Relaxed structures: In0.4375Ga0.5625As/In0.1875Al0.8125As0.75Sb0.25 on In0.9125Al0.0875As(001)

Each layer is strained to the substrate's lattice, and an alloy is one quasirandom cell.

Bulk In0.1875Al0.8125As0.75Sb0.25, strained in its (001) plane (13 Al, 12 As, 3 In and 4 Sb atoms), relaxed in r2SCAN+rVV10:
32
Lattice="8.5546 0 0 0 8.5546 0 0 0 11.3279" pbc="T T T"
Al 0.096 8.505 0.614
Al 4.175 8.517 0.637
Al 0.009 4.339 0.685
Al 4.267 4.326 0.704
As 2.124 4.387 2.001
As 6.431 4.406 2.027
As 2.122 8.439 2.014
Sb 6.427 8.456 2.051
In 2.066 2.142 3.401
In 6.519 2.245 3.545
Al 2.126 6.4 3.469
Al 6.425 6.32 3.602
As 0.041 6.392 4.903
As 4.234 6.389 4.886
As 0.074 2.149 5.105
Sb 4.234 2.144 5.096
Al 0.108 4.323 6.338
Al 0.092 8.497 6.318
Al 4.165 4.429 6.411
Al 4.18 8.386 6.387
Sb 6.429 4.3 7.829
As 2.118 4.41 7.767
As 2.12 8.425 7.762
Sb 6.428 8.529 7.827
In 2.14 2.155 9.185
Al 2.119 6.404 9.213
Al 6.411 2.138 9.382
Al 6.429 6.416 9.39
As 0.047 6.404 10.612
As 4.228 6.405 10.611
As 4.316 2.156 10.741
As 8.511 2.156 10.734

A superlattice of the two layers (19 Al, 42 As, 14 Ga, 15 In and 6 Sb atoms), relaxed in r2SCAN:
96
Lattice="8.5546 0 0 0 8.5546 0 0 0 33.883" pbc="T T T"
In 0.007 4.342 0.723
In 8.53 8.475 0.681
Ga 4.268 4.422 0.77
Ga 4.292 8.392 0.776
As 2.209 8.413 2.135
As 6.317 4.317 2.168
As 2.234 4.403 2.15
As 6.337 8.506 2.201
In 2.189 2.137 3.525
Ga 6.355 2.156 3.498
Ga 2.171 6.401 3.566
Ga 6.384 6.393 3.551
As 8.549 6.329 4.827
As 8.436 2.229 4.866
As 4.285 6.416 4.921
As 4.391 2.129 5.001
Ga 4.31 4.304 6.273
Ga 8.51 4.302 6.254
Ga 4.322 8.518 6.289
In 8.514 8.535 6.288
As 2.146 4.271 7.537
As 2.252 0.009 7.626
As 6.397 4.376 7.656
As 6.304 8.455 7.747
In 2.211 2.165 9.127
In 6.359 2.16 9.134
In 2.199 6.393 9.112
Ga 6.36 6.395 9.116
As 8.447 6.419 10.434
As 0.007 2.136 10.548
As 4.393 6.398 10.645
As 4.287 2.155 10.76
Ga 4.329 4.308 12.048
In 8.505 4.313 11.998
Ga 4.32 8.525 12.035
In 8.518 8.52 12.011
As 2.23 4.387 13.348
As 2.237 8.454 13.387
As 6.323 0.016 13.511
As 6.327 4.272 13.519
In 2.174 2.168 14.787
Ga 2.188 6.395 14.764
Ga 6.371 6.423 14.815
Ga 6.374 2.144 14.883
As 0.018 6.408 16.055
As 8.485 2.161 16.234
As 4.262 6.407 16.179
As 4.34 2.164 16.323
Al 0.074 8.496 17.416
Al 8.538 4.354 17.493
Al 4.196 8.519 17.509
Al 4.292 4.333 17.582
As 2.108 4.399 18.817
As 2.103 8.434 18.828
As 6.447 4.413 18.89
Sb 6.444 8.449 18.908
In 2.055 2.145 20.215
Al 2.116 6.403 20.3
In 6.529 2.242 20.391
Al 6.434 6.321 20.458
As 0.046 6.394 21.75
As 4.23 6.391 21.72
As 0.083 2.15 21.945
Sb 4.226 2.145 21.917
Al 0.111 4.322 23.175
Al 4.164 4.428 23.243
Al 4.179 8.39 23.22
Al 0.096 8.501 23.156
As 2.117 4.409 24.599
As 2.119 8.425 24.595
Sb 6.431 4.299 24.664
Sb 6.431 8.532 24.662
In 2.137 2.155 26.013
Al 2.115 6.403 26.041
Al 6.418 2.138 26.221
Al 6.435 6.417 26.226
As 4.222 6.404 27.425
As 0.055 6.404 27.458
As 4.312 2.156 27.559
As 8.52 2.156 27.581
Al 4.258 4.327 28.841
Al 0.107 8.505 28.797
Al 4.166 8.516 28.772
Al 0.019 4.338 28.866
As 2.15 4.383 30.189
As 6.406 4.407 30.156
As 2.146 8.439 30.197
Sb 6.404 8.449 30.182
In 2.107 2.137 31.603
In 6.465 2.242 31.66
Al 6.387 6.315 31.728
Al 2.169 6.4 31.662
As 0.007 6.386 32.944
As 4.276 6.392 33.121
As 0.024 2.15 33.17
Sb 4.267 2.138 33.334
